Relaxed point defects in MnGe2 (I4/mcm)

Each is one defect in a periodic cell, named by the atoms that it adds and removes. Nearby atoms may have rearranged, and its site needn't be the most stable one. Unless it was free, the lattice is the bulk crystal's, which may come from another functional.

Mg in place of one Mn atom (Ge32MgMn15, net moment 3.7 μB), relaxed in r2SCAN:
48
Lattice="6.0146 6.0146 -5.0407 -6.0146 -6.0146 -5.0407 -6.0156 6.0156 5.0407" pbc="T T T"
Mg 0 0 -8.821
Ge 0.969 2.153 -7.354
Ge -2.165 0.948 -7.338
Mn -3.011 -3.003 -6.301
Mn 0 0 -6.289
Mn -3.004 3.011 -6.301
Ge -5.068 3.851 -5.264
Ge 3.862 5.046 -5.248
Ge -5.046 -2.113 -5.114
Ge -2.104 -0.973 -5.08
Ge -3.925 0.981 -5.098
Ge -0.953 2.117 -5.071
Ge 0.959 3.909 -5.118
Ge -2.09 5.047 -5.131
Mn -3.05 -3.05 -3.781
Mn -6.015 0 -3.781
Mn 0 0 -3.781
Mn 3.05 3.05 -3.781
Mn -3.058 3.058 -3.781
Mn 0 6.015 -3.78
Ge -2.117 0.953 -2.49
Ge 0.973 2.104 -2.481
Ge -0.981 3.925 -2.463
Ge 0.98 8.105 -2.463
Ge -6.983 -2.089 -2.43
Ge -3.909 -0.959 -2.443
Ge -8.121 0.96 -2.443
Ge -5.047 2.09 -2.43
Ge 2.113 5.046 -2.447
Ge -2.114 6.985 -2.447
Ge -6.984 3.862 -2.313
Ge -3.851 5.068 -2.297
Mn -6.015 0 -1.26
Mn 0 0 -1.272
Mn -3.011 3.004 -1.26
Mn 0 6.015 -1.26
Mn -3.004 9.019 -1.26
Ge -9.877 0.969 -0.207
Ge -0.948 2.165 -0.223
Ge -3.926 0.968 -0.09
Ge -6.975 2.106 -0.077
Ge -2.09 5.035 -0.057
Ge -0.97 8.129 -0.073
Ge -5.062 3.898 -0.03
Ge -3.912 6.989 -0.039
Mn -2.958 2.958 1.26
Ge -6.989 3.912 2.56
Ge -3.898 5.062 2.55

Mg in place of one Ge atom (Ge31MgMn16, net moment 0.2 μB), relaxed in r2SCAN:
48
Lattice="6.0146 6.0146 -5.0407 -6.0146 -6.0146 -5.0407 -6.0156 6.0156 5.0407" pbc="T T T"
Mn -0.098 -0.026 -8.786
Ge -2.104 0.931 -7.552
Ge 0.956 2.051 -7.636
Mn -2.981 -2.909 -6.336
Mn -3.015 2.989 -6.307
Ge -5.077 -2.112 -5.041
Ge -2.07 -0.903 -5.041
Ge -3.969 0.958 -5.041
Ge -0.914 2.055 -5.041
Ge 0.952 3.921 -5.041
Ge -5.011 4.063 -5.041
Ge -1.784 4.792 -5.041
Ge 3.91 5.078 -5.041
Mn -6.043 0.013 -3.782
Mn -3.015 2.989 -3.774
Mn 0.018 6.022 -3.774
Mn -2.981 -2.909 -3.745
Ge -6.947 -2.075 -2.578
Ge -3.949 5.121 -2.575
Ge -2.114 6.957 -2.575
Ge -3.938 -0.903 -2.512
Ge -8.129 0.942 -2.466
Ge -2.104 0.931 -2.529
Ge -5.085 2.078 -2.52
Ge -6.94 3.933 -2.52
Ge -0.932 3.94 -2.463
Ge 2.077 5.111 -2.529
Ge 0.929 8.093 -2.52
Ge 0.956 2.051 -2.445
Mn -5.997 0.007 -1.266
Mn -0.098 -0.026 -1.296
Mn -3.02 3.036 -1.259
Mn -6.013 6.013 -1.253
Mn -0.029 6.028 -1.259
Mn -3.006 9.02 -1.253
Mg -9.877 0.855 0
Ge -3.966 0.962 0
Ge -7.071 2.004 0
Ge -0.895 2.07 0
Ge -5.13 3.923 0
Ge -2.097 5.104 0
Ge -3.929 6.936 0
Ge -0.915 8.137 0
Mn -3.02 3.036 1.259
Mn -6.013 6.013 1.253
Mn -3.006 9.02 1.253
Ge -6.94 3.933 2.52
Ge -3.949 5.121 2.575
